Relaxed structures from a DFT study of the perfect screw dislocation in C (Fd-3m)

They can include metastable forms and reference structures, such as a clean host or a free molecule. Learned potentials proposed many of the starting structures, and made any amorphous part.

A clean dipole's atoms and cell (C576), relaxed in r2SCAN:
576
Lattice="13.4122 -12.3862 1.6063 13.0274 12.3862 -1.1778 0 0 10.0687" pbc="T T T"
C 18.993 6.449 -0.37
C 8.715 4.339 -0.326
C 8.733 5.882 -0.327
C 17.525 5.956 -0.267
C 16.069 3.906 -0.15
C 10.199 6.409 -0.222
C 14.59 6.466 -0.159
C 10.197 7.956 -0.2
C 16.037 8.538 -0.18
C 11.701 3.852 -0.087
C 13.148 4.392 -0.099
C 13.133 5.935 -0.141
C 14.577 8.011 -0.149
C 11.65 8.49 -0.142
C 11.632 10.04 -0.081
C 11.759 2.305 0.046
C 13.074 10.574 -0.047
C 13.03 12.126 0.049
C 3.648 0.303 0.065
C 10.362 1.766 0.113
C 10.365 0.199 0.242
C 3.596 1.843 0.181
C 5.061 2.348 0.307
C 8.968 -0.381 0.352
C 18.894 0.337 0.357
C 25.701 0.25 0.425
C 5.034 3.895 0.414
C 8.918 -1.896 0.473
C 17.491 -1.701 0.478
C 7.448 -2.431 0.589
C 21.262 1.747 0.618
C 22.718 2.286 0.591
C 6.504 4.367 0.579
C 7.441 -3.931 0.657
C 6.521 5.91 0.664
C 5.962 -4.396 0.803
C 19.741 4.386 0.849
C 19.738 5.927 0.843
C 7.996 6.404 0.866
C 19.183 -5.92 0.987
C 4.441 -1.757 1.034
C 18.262 3.921 0.994
C 16.789 6.472 1.027
C 16.78 8.02 1.034
C 9.464 8.467 1.036
C 19.199 -4.377 1.072
C 2.986 -2.296 1.06
C 18.255 2.421 1.062
C 9.495 3.818 1.071
C 10.949 4.361 1.119
C 15.337 4.412 1.123
C 10.938 5.904 1.073
C 15.327 5.955 1.088
C 12.395 6.44 1.106
C 12.383 7.984 1.117
C 13.837 8.517 1.129
C 20.669 -3.906 1.237
C 8.213 1.691 1.173
C 16.786 1.886 1.178
C 13.883 3.883 1.176
C 13.811 10.063 1.187
C 20.642 -2.359 1.344
C 6.81 -0.347 1.294
C 4.369 -0.196 1.338
C 1.434 0.273 1.269
C 16.735 0.371 1.299
C 12.469 1.798 1.335
C 9.586 2.273 1.299
C 13.906 2.338 1.272
C 15.339 -0.209 1.409
C 2.835 2.36 1.434
C 22.107 -1.853 1.471
C 15.342 -1.776 1.538
C 11.061 -0.296 1.525
C 8.196 0.192 1.52
C 12.493 0.248 1.452
C 13.944 -2.315 1.605
C 11.073 -1.843 1.638
C 22.055 -0.313 1.586
C 12.629 -10.584 1.698
C 14.071 -10.05 1.732
C 14.003 -3.862 1.738
C 9.627 -2.38 1.728
C 23.511 0.228 1.655
C 5.749 1.905 1.661
C 9.666 -8.548 1.832
C 14.053 -8.501 1.793
C 11.126 -8.021 1.8
C 11.113 -6.476 1.81
C 12.57 -5.945 1.792
C 12.556 -4.402 1.75
C 9.635 -3.916 1.801
C 6.706 -1.832 1.832
C 23.465 1.777 1.796
C 15.506 -7.966 1.851
C 15.504 -6.419 1.873
C 8.178 -5.966 1.918
C 8.172 -4.43 1.89
C 5.722 0.415 1.879
C 7.231 3.915 1.93
C 16.971 -5.892 1.978
C 16.988 -4.35 1.977
C 20.493 2.3 2.013
C 7.153 2.428 2.029
C 20.491 3.849 2.041
C 5.22 -3.857 2.124
C 5.221 -2.303 2.142
C 18.937 0.374 2.141
C 18.994 6.453 2.149
C 8.726 4.351 2.204
C 8.738 5.892 2.196
C 18.483 -3.873 2.325
C 17.513 -1.643 2.258
C 19.005 1.865 2.251
C 17.532 4.418 2.289
C 17.527 5.957 2.258
C 10.2 6.414 2.297
C 10.195 7.96 2.318
C 16.035 8.534 2.335
C 2.228 -1.789 2.372
C 11.69 3.849 2.43
C 16.07 3.907 2.38
C 13.144 4.389 2.417
C 13.131 5.933 2.375
C 14.589 6.464 2.357
C 14.576 8.008 2.367
C 11.647 8.492 2.375
C 11.626 10.041 2.437
C 21.42 -4.447 2.522
C 2.151 -0.238 2.508
C 17.536 -0.154 2.476
C 14.636 1.834 2.542
C 16.079 2.369 2.454
C 13.071 10.575 2.472
C 3.55 0.293 2.578
C 10.261 1.755 2.634
C 11.718 2.305 2.569
C 13.025 12.126 2.574
C 22.867 -2.372 2.721
C 19.992 -1.869 2.678
C 13.218 -0.258 2.729
C 14.646 0.285 2.658
C 3.537 1.862 2.693
C 16.154 -2.26 2.783
C 13.235 -1.81 2.845
C 24.307 -1.836 2.789
C 10.303 0.218 2.76
C 4.941 2.433 2.824
C 11.801 -2.351 2.905
C 18.596 -2.397 2.871
C 8.845 -0.295 2.868
C 24.268 -0.284 2.889
C 21.374 0.209 2.915
C 25.705 0.251 2.934
C 4.996 3.945 2.934
C 14.809 -10.56 2.972
C 11.888 -10.075 2.982
C 11.864 -8.527 3.04
C 10.369 -4.429 3.046
C 14.754 -4.363 3.046
C 11.823 -3.895 2.994
C 8.879 -1.846 2.986
C 20.001 -0.371 3.02
C 16.239 -8.479 3.121
C 8.926 -8.03 3.133
C 13.319 -7.994 3.051
C 8.917 -6.487 3.141
C 13.308 -6.448 3.062
C 10.378 -5.968 3.081
C 14.767 -5.911 3.094
C 16.211 -3.813 3.084
C 7.424 -2.335 3.101
C 21.265 1.761 3.148
C 22.718 2.295 3.112
C 6.479 4.464 3.111
C 17.695 -7.956 3.239
C 7.427 -3.894 3.169
C 6.507 5.953 3.199
C 17.708 -6.425 3.289
C 5.961 -4.386 3.32
C 19.742 4.375 3.365
C 19.737 5.923 3.358
C 7.995 6.415 3.396
C 19.197 -5.963 3.487
C 4.438 -1.771 3.538
C 18.276 3.884 3.517
C 16.787 6.477 3.545
C 19.224 -4.475 3.575
C 2.985 -2.305 3.573
C 18.28 2.325 3.584
C 9.493 3.803 3.601
C 10.949 4.353 3.639
C 15.334 4.419 3.639
C 10.936 5.901 3.591
C 15.325 5.958 3.605
C 12.395 6.438 3.623
C 12.384 7.984 3.634
C 16.777 8.02 3.552
C 9.464 8.469 3.564
C 13.839 8.517 3.645
C 5.702 0.361 3.665
C 16.825 1.836 3.699
C 13.881 3.885 3.691
C 13.815 10.065 3.704
C 20.707 -3.956 3.752
C 4.329 -0.219 3.77
C 1.435 0.274 3.797
C 16.858 0.285 3.818
C 12.469 1.8 3.841
C 13.903 2.341 3.781
C 7.107 2.387 3.814
C 20.762 -2.443 3.862
C 15.4 -0.228 3.926
C 9.549 2.25 3.902
C 22.166 -1.872 3.992
C 11.058 -0.295 4.027
C 12.485 0.248 3.956
C 5.711 1.859 4.007
C 2.836 2.362 3.965
C 13.985 -2.315 4.117
C 11.067 -1.844 4.144
C 15.443 -1.765 4.051
C 22.153 -0.303 4.108
C 12.632 -10.585 4.213
C 14.077 -10.051 4.248
C 9.625 -2.379 4.231
C 8.167 0.144 4.209
C 23.552 0.228 4.177
C 14.056 -8.503 4.31
C 11.127 -8.018 4.318
C 11.114 -6.474 4.328
C 12.573 -5.943 4.31
C 12.56 -4.399 4.268
C 9.633 -3.917 4.305
C 14.013 -3.859 4.256
C 23.475 1.779 4.313
C 9.668 -8.544 4.35
C 15.508 -7.97 4.367
C 15.503 -6.424 4.388
C 8.177 -5.967 4.427
C 8.171 -4.428 4.397
C 6.699 -1.875 4.434
C 8.191 1.633 4.427
C 7.22 3.863 4.36
C 16.965 -5.902 4.489
C 16.977 -4.361 4.481
C 6.766 -0.384 4.544
C 20.482 2.293 4.543
C 5.212 -3.86 4.645
C 20.483 3.847 4.562
C 18.551 -2.438 4.656
C 5.21 -2.31 4.672
C 8.715 4.339 4.708
C 8.733 5.882 4.708
C 18.993 6.449 4.665
C 18.473 -3.925 4.755
C 19.981 -0.425 4.807
C 17.531 4.42 4.796
C 17.525 5.956 4.768
C 10.199 6.409 4.813
C 10.197 7.956 4.834
C 2.238 -1.787 4.889
C 18.998 1.822 4.853
C 11.701 3.852 4.947
C 16.069 3.906 4.884
C 13.148 4.392 4.935
C 13.133 5.935 4.893
C 14.59 6.466 4.875
C 14.577 8.011 4.885
C 11.65 8.49 4.892
C 16.037 8.538 4.854
C 19.954 -1.915 5.025
C 2.192 -0.238 5.031
C 14.63 1.833 5.048
C 16.077 2.369 4.957
C 11.632 10.04 4.953
C 13.074 10.574 4.987
C 21.421 -4.44 5.053
C 3.648 0.303 5.099
C 10.362 1.766 5.147
C 11.759 2.305 5.081
C 13.03 12.126 5.083
C 13.21 -0.258 5.233
C 17.507 -0.202 5.165
C 14.642 0.286 5.16
C 3.596 1.843 5.215
C 22.868 -2.37 5.252
C 24.306 -1.836 5.319
C 10.365 0.199 5.276
C 21.335 0.186 5.347
C 5.061 2.348 5.341
C 11.797 -2.348 5.413
C 16.118 -2.283 5.386
C 13.234 -1.808 5.35
C 8.968 -0.381 5.386
C 24.269 -0.283 5.416
C 18.894 0.337 5.391
C 5.034 3.895 5.449
C 14.808 -10.56 5.502
C 11.892 -10.073 5.498
C 11.82 -3.893 5.509
C 8.918 -1.896 5.507
C 17.491 -1.701 5.512
C 25.701 0.25 5.459
C 11.867 -8.527 5.557
C 16.239 -8.477 5.649
C 13.32 -7.994 5.568
C 13.308 -6.45 5.579
C 10.376 -5.965 5.598
C 14.766 -5.915 5.612
C 10.366 -4.422 5.563
C 14.755 -4.371 5.567
C 16.209 -3.828 5.615
C 7.448 -2.431 5.623
C 22.718 2.286 5.625
C 6.504 4.367 5.614
C 8.923 -8.03 5.651
C 8.914 -6.482 5.658
C 7.441 -3.931 5.691
C 21.262 1.747 5.652
C 6.521 5.91 5.699
C 17.695 -7.949 5.77
C 17.707 -6.415 5.82
C 5.962 -4.396 5.837
C 19.741 4.386 5.883
C 19.738 5.927 5.877
C 7.996 6.404 5.9
C 19.183 -5.92 6.021
C 18.262 3.921 6.029
C 19.199 -4.377 6.106
C 2.986 -2.296 6.095
C 4.441 -1.757 6.068
C 18.255 2.421 6.096
C 9.495 3.818 6.105
C 10.938 5.904 6.108
C 15.327 5.955 6.122
C 12.395 6.44 6.14
C 16.789 6.472 6.062
C 16.78 8.02 6.068
C 9.464 8.467 6.071
C 8.213 1.691 6.207
C 16.786 1.886 6.212
C 13.883 3.883 6.211
C 10.949 4.361 6.153
C 15.337 4.412 6.157
C 12.383 7.984 6.152
C 13.837 8.517 6.163
C 13.811 10.063 6.222
C 20.669 -3.906 6.271
C 6.81 -0.347 6.329
C 1.434 0.273 6.303
C 16.735 0.371 6.334
C 9.586 2.273 6.334
C 13.906 2.338 6.306
C 20.643 -2.359 6.379
C 4.369 -0.196 6.372
C 15.339 -0.209 6.444
C 12.469 1.798 6.369
C 22.107 -1.853 6.505
C 12.493 0.248 6.487
C 2.835 2.36 6.468
C 13.944 -2.315 6.639
C 15.342 -1.776 6.572
C 11.061 -0.296 6.559
C 22.055 -0.313 6.62
C 8.196 0.192 6.554
C 12.629 -10.584 6.732
C 11.073 -1.843 6.672
C 23.511 0.228 6.689
C 5.749 1.905 6.695
C 14.071 -10.05 6.767
C 14.053 -8.501 6.828
C 11.126 -8.021 6.834
C 11.113 -6.476 6.844
C 12.57 -5.945 6.827
C 12.556 -4.402 6.784
C 9.635 -3.916 6.836
C 14.003 -3.862 6.772
C 9.627 -2.38 6.762
C 23.465 1.777 6.831
C 9.666 -8.548 6.866
C 15.506 -7.966 6.885
C 15.504 -6.419 6.907
C 8.172 -4.43 6.924
C 6.706 -1.832 6.867
C 5.722 0.415 6.913
C 8.178 -5.966 6.952
C 16.971 -5.892 7.012
C 16.988 -4.35 7.012
C 20.493 2.3 7.048
C 7.23 3.915 6.965
C 7.153 2.428 7.064
C 20.491 3.849 7.075
C 5.22 -3.857 7.158
C 5.221 -2.303 7.176
C 18.937 0.374 7.176
C 8.726 4.351 7.238
C 8.738 5.892 7.23
C 18.994 6.453 7.184
C 17.513 -1.643 7.293
C 19.005 1.865 7.286
C 17.532 4.418 7.323
C 17.527 5.957 7.293
C 10.2 6.414 7.331
C 18.483 -3.873 7.36
C 2.228 -1.789 7.407
C 16.07 3.907 7.414
C 13.131 5.933 7.409
C 14.589 6.464 7.392
C 10.195 7.96 7.353
C 14.576 8.008 7.401
C 11.647 8.492 7.41
C 16.035 8.534 7.369
C 2.151 -0.238 7.542
C 17.536 -0.154 7.51
C 16.079 2.369 7.489
C 11.69 3.849 7.464
C 13.144 4.389 7.452
C 11.626 10.041 7.471
C 13.071 10.575 7.506
C 21.42 -4.447 7.556
C 3.55 0.293 7.612
C 14.636 1.834 7.576
C 11.718 2.305 7.603
C 13.025 12.126 7.608
C 19.992 -1.869 7.713
C 14.646 0.285 7.692
C 10.261 1.755 7.668
C 3.537 1.862 7.728
C 22.867 -2.372 7.755
C 16.154 -2.26 7.817
C 24.307 -1.836 7.824
C 13.218 -0.258 7.763
C 10.303 0.218 7.794
C 11.801 -2.351 7.939
C 18.596 -2.397 7.905
C 13.235 -1.81 7.879
C 8.845 -0.295 7.902
C 24.268 -0.284 7.923
C 21.374 0.209 7.949
C 4.941 2.433 7.858
C 14.809 -10.56 8.007
C 11.888 -10.075 8.016
C 11.823 -3.895 8.028
C 8.879 -1.846 8.02
C 25.705 0.251 7.968
C 4.996 3.945 7.968
C 11.864 -8.527 8.074
C 13.319 -7.994 8.086
C 13.308 -6.448 8.097
C 10.378 -5.968 8.115
C 14.767 -5.911 8.128
C 10.369 -4.429 8.08
C 14.755 -4.363 8.081
C 16.211 -3.813 8.119
C 7.424 -2.335 8.136
C 20.001 -0.371 8.055
C 22.718 2.295 8.146
C 6.479 4.464 8.145
C 16.239 -8.479 8.155
C 8.926 -8.03 8.168
C 8.917 -6.487 8.175
C 7.427 -3.894 8.203
C 21.265 1.761 8.182
C 6.507 5.953 8.233
C 17.695 -7.956 8.273
C 17.708 -6.425 8.323
C 5.961 -4.386 8.355
C 19.742 4.375 8.399
C 19.737 5.923 8.392
C 7.995 6.415 8.431
C 19.197 -5.963 8.521
C 19.224 -4.475 8.609
C 2.985 -2.305 8.608
C 4.438 -1.771 8.572
C 18.28 2.325 8.618
C 9.493 3.803 8.635
C 18.276 3.884 8.551
C 10.936 5.901 8.626
C 15.325 5.958 8.639
C 16.787 6.477 8.579
C 16.777 8.02 8.586
C 9.464 8.469 8.599
C 5.702 0.361 8.699
C 16.825 1.836 8.734
C 13.881 3.885 8.726
C 10.949 4.353 8.673
C 15.334 4.419 8.674
C 12.395 6.438 8.657
C 12.384 7.984 8.668
C 13.839 8.517 8.68
C 13.815 10.065 8.738
C 20.707 -3.956 8.786
C 4.329 -0.219 8.805
C 1.435 0.274 8.831
C 13.903 2.341 8.815
C 7.107 2.387 8.849
C 20.762 -2.443 8.896
C 16.858 0.285 8.852
C 12.469 1.8 8.875
C 9.549 2.25 8.937
C 22.166 -1.872 9.026
C 15.4 -0.228 8.96
C 12.485 0.248 8.991
C 5.711 1.859 9.041
C 2.836 2.362 8.999
C 15.443 -1.765 9.086
C 11.058 -0.295 9.062
C 22.153 -0.303 9.142
C 12.632 -10.585 9.248
C 13.985 -2.315 9.151
C 11.067 -1.844 9.178
C 8.167 0.144 9.244
C 23.552 0.228 9.212
C 14.077 -10.051 9.283
C 14.056 -8.503 9.344
C 12.573 -5.943 9.345
C 12.56 -4.399 9.302
C 9.633 -3.917 9.34
C 14.013 -3.859 9.29
C 9.625 -2.379 9.266
C 23.475 1.779 9.347
C 9.668 -8.544 9.385
C 11.127 -8.018 9.353
C 15.508 -7.97 9.401
C 11.114 -6.474 9.362
C 15.503 -6.424 9.423
C 8.171 -4.428 9.431
C 7.22 3.863 9.394
C 8.177 -5.967 9.461
C 16.965 -5.902 9.524
C 16.977 -4.361 9.516
C 6.699 -1.875 9.468
C 8.191 1.633 9.461
C 6.766 -0.384 9.578
C 20.482 2.293 9.578
C 20.483 3.847 9.596
C 5.212 -3.86 9.679
C 18.551 -2.438 9.69
C 5.21 -2.31 9.707
C 18.473 -3.925 9.79
C 19.981 -0.425 9.841
C 17.531 4.42 9.83
C 2.238 -1.787 9.923
C 18.998 1.822 9.887
C 16.077 2.369 9.992
C 21.421 -4.44 10.087
C 19.954 -1.915 10.059
C 2.192 -0.238 10.065
C 14.63 1.833 10.082
C 17.507 -0.202 10.2
C 14.642 0.286 10.195
C 22.868 -2.37 10.286
C 13.21 -0.258 10.267
C 11.797 -2.348 10.448
C 16.118 -2.283 10.42
C 13.234 -1.808 10.385
C 24.306 -1.836 10.354
C 21.335 0.186 10.382
C 14.808 -10.56 10.537
C 11.892 -10.073 10.532
C 11.82 -3.893 10.544
C 24.269 -0.283 10.451
C 11.867 -8.527 10.591
C 13.32 -7.994 10.603
C 13.308 -6.45 10.614
C 10.376 -5.965 10.632
C 14.766 -5.915 10.646
C 10.366 -4.422 10.597
C 14.755 -4.371 10.601
C 16.209 -3.828 10.649
C 16.239 -8.477 10.683
C 8.923 -8.03 10.686
C 8.914 -6.482 10.692
C 17.695 -7.949 10.804
C 17.707 -6.415 10.854
